Relaxed surfaces of TaCo24Se50 (P-3m1)

Miller indices refer to the conventional cell with roughly a = 17.2 Å, c = 5.3 Å. A slab's termination, or an adsorbate's site, needn't be the most stable one. Unless it was free, the lattice is the bulk crystal's, which may come from another functional.

A (10-10) slab (24 Co, 50 Se and 1 Ta atoms), relaxed in r2SCAN+rVV10 with the first 25 atoms held:
75
Lattice="5.2677 0 0 0 17.225 0 0 0 28.8731" pbc="T T F"
Se 1.258 1.72 12.427
Se 1.276 5.154 12.421
Se 1.297 8.613 12.409
Se 1.276 12.071 12.421
Se 1.258 15.505 12.427
Se 3.971 0 13.413
Se 3.991 3.458 13.4
Se 4.009 6.892 13.394
Se 4.009 10.333 13.394
Se 3.991 13.767 13.4
Co 5.25 1.734 14.396
Co 0 5.169 14.405
Co 0.011 8.613 14.37
Co 0 12.056 14.405
Co 5.25 15.491 14.396
Se 1.217 0 15.397
Se 1.258 3.432 15.392
Se 1.237 6.883 15.422
Se 1.237 10.342 15.422
Se 1.258 13.793 15.392
Se 3.971 1.718 16.389
Se 4.03 5.193 16.398
Se 4.039 8.613 16.35
Se 4.03 12.032 16.398
Se 3.971 15.507 16.389
Se 4.27 3.446 7.549
Se 4.28 6.887 7.545
Se 4.28 10.338 7.545
Se 4.27 13.779 7.549
Se 4.235 0 7.562
Co 5.154 1.718 8.718
Co 5.169 5.165 8.72
Co 5.181 8.613 8.704
Co 5.169 12.06 8.72
Co 5.154 15.507 8.718
Se 1.333 0 9.398
Se 1.342 3.437 9.384
Se 1.355 6.888 9.376
Se 1.355 10.337 9.376
Se 1.342 13.788 9.384
Se 3.9 1.725 10.542
Se 3.909 5.169 10.538
Se 3.929 8.613 10.532
Se 3.909 12.056 10.538
Se 3.9 15.5 10.542
Co 5.24 0 11.388
Co 5.253 3.445 11.371
Co 0.001 6.883 11.369
Co 0.001 10.342 11.369
Co 5.253 13.78 11.371
Co 5.256 0 17.447
Co 0.02 3.386 17.414
Co 0.02 13.839 17.414
Co 0.008 6.887 17.465
Co 0.008 10.338 17.465
Se 1.492 8.613 18.192
Se 1.369 1.709 18.29
Se 1.285 5.122 18.294
Se 1.285 12.103 18.294
Se 1.369 15.516 18.29
Se 3.917 0 19.43
Se 3.958 3.558 19.412
Se 3.769 6.879 19.368
Se 3.769 10.346 19.368
Se 3.958 13.667 19.412
Co 0.044 1.782 20.062
Co 0.061 5.342 20.147
Co 0.061 11.883 20.147
Co 0.044 15.443 20.062
Ta 0.168 8.613 20.207
Se 0.761 0 21.277
Se 0.811 3.525 21.298
Se 0.811 13.7 21.298
Se 1.136 6.823 21.602
Se 1.136 10.402 21.602

A (10-10) slab (24 Co, 50 Se and 1 Ta atoms), relaxed in r2SCAN+rVV10 with the first 25 atoms held:
75
Lattice="5.2677 0 0 0 17.225 0 0 0 28.8893" pbc="T T F"
Se 1.217 0 12.447
Se 1.258 3.432 12.442
Se 1.258 13.793 12.442
Se 1.237 6.883 12.472
Se 1.237 10.342 12.472
Se 3.971 1.718 13.439
Se 4.03 5.193 13.448
Se 4.039 8.613 13.4
Se 4.03 12.032 13.448
Se 3.971 15.507 13.439
Co 5.25 0 14.449
Co 5.256 3.417 14.42
Co 5.256 13.808 14.42
Co 0 6.927 14.5
Co 0 10.298 14.5
Se 1.435 8.613 15.313
Se 1.258 1.712 15.422
Se 1.229 5.132 15.41
Se 1.229 12.093 15.41
Se 1.258 15.513 15.422
Se 3.991 0 16.441
Se 4.03 3.463 16.444
Se 3.832 6.788 16.366
Se 3.832 10.437 16.366
Se 4.03 13.762 16.444
Se 4.209 1.711 7.583
Se 4.296 5.166 7.581
Se 4.326 8.613 7.568
Se 4.296 12.059 7.581
Se 4.209 15.514 7.583
Co 5.144 3.419 8.743
Co 5.144 13.806 8.743
Co 5.121 0 8.758
Co 5.168 6.886 8.767
Co 5.168 10.339 8.767
Se 1.324 1.709 9.411
Se 1.326 5.146 9.426
Se 1.362 8.613 9.401
Se 1.326 12.079 9.426
Se 1.324 15.516 9.411
Se 3.87 0 10.581
Se 3.892 3.46 10.571
Se 3.892 6.891 10.569
Se 3.892 10.334 10.569
Se 3.892 13.765 10.571
Co 5.225 1.725 11.397
Co 5.247 5.181 11.42
Co 0.006 8.613 11.374
Co 5.247 12.044 11.42
Co 5.225 15.5 11.397
Ta 5.242 8.613 17.346
Co 0.02 1.714 17.479
Co 0.04 5.245 17.451
Co 0.04 11.98 17.451
Co 0.02 15.511 17.479
Se 1.41 0 18.247
Se 1.313 3.474 18.321
Se 1.313 13.751 18.321
Se 1.516 6.809 18.396
Se 1.516 10.416 18.396
Se 3.918 1.696 19.469
Se 4.004 5.101 19.497
Se 4.004 12.124 19.497
Se 3.918 15.529 19.469
Se 3.901 8.613 19.57
Co 0.162 0 20.061
Co 0.117 6.885 20.127
Co 0.117 10.34 20.127
Co 0.124 3.343 20.204
Co 0.124 13.882 20.204
Se 1.156 1.652 21.282
Se 0.919 5.148 21.341
Se 0.919 12.077 21.341
Se 1.156 15.573 21.282
Se 0.929 8.613 21.368
